Relaxed crystal structures

Bi2GeSe4 (R3m), relaxed in vdW-DF-cx:
{"group": "R3m", "cell": {"a": 4.069, "c": 38.831}, "sites": [["Bi", "3a", 0, 0, 0], ["Bi", "3a", 0, 0, 0.4342], ["Ge", "3a", 0, 0, 0.5714], ["Se", "3a", 0, 0, 0.1421], ["Se", "3a", 0, 0, 0.2905], ["Se", "3a", 0, 0, 0.7155], ["Se", "3a", 0, 0, 0.8724]]}

Sb2SiSe4 (R3m), relaxed in vdW-DF-cx:
{"group": "R3m", "cell": {"a": 3.937, "c": 38.264}, "sites": [["Si", "3a", 0, 0, 0], ["Sb", "3a", 0, 0, 0.1417], ["Sb", "3a", 0, 0, 0.5754], ["Se", "3a", 0, 0, 0.2858], ["Se", "3a", 0, 0, 0.4331], ["Se", "3a", 0, 0, 0.699], ["Se", "3a", 0, 0, 0.8594]]}

GeSb2S4 (R3m), relaxed in vdW-DF-cx:
{"group": "R3m", "cell": {"a": 3.835, "c": 37.326}, "sites": [["Ge", "3a", 0, 0, 0], ["Sb", "3a", 0, 0, 0.1395], ["Sb", "3a", 0, 0, 0.5707], ["S", "3a", 0, 0, 0.2781], ["S", "3a", 0, 0, 0.4338], ["S", "3a", 0, 0, 0.6984], ["S", "3a", 0, 0, 0.8563]]}

GeSb2Se4 (R-3m), relaxed in vdW-DF-cx:
{"group": "R-3m", "cell": {"a": 4.007, "c": 37.976}, "sites": [["Ge", "3a", 0, 0, 0], ["Sb", "6c", 0, 0, 0.425], ["Se", "6c", 0, 0, 0.133], ["Se", "6c", 0, 0, 0.2917]]}
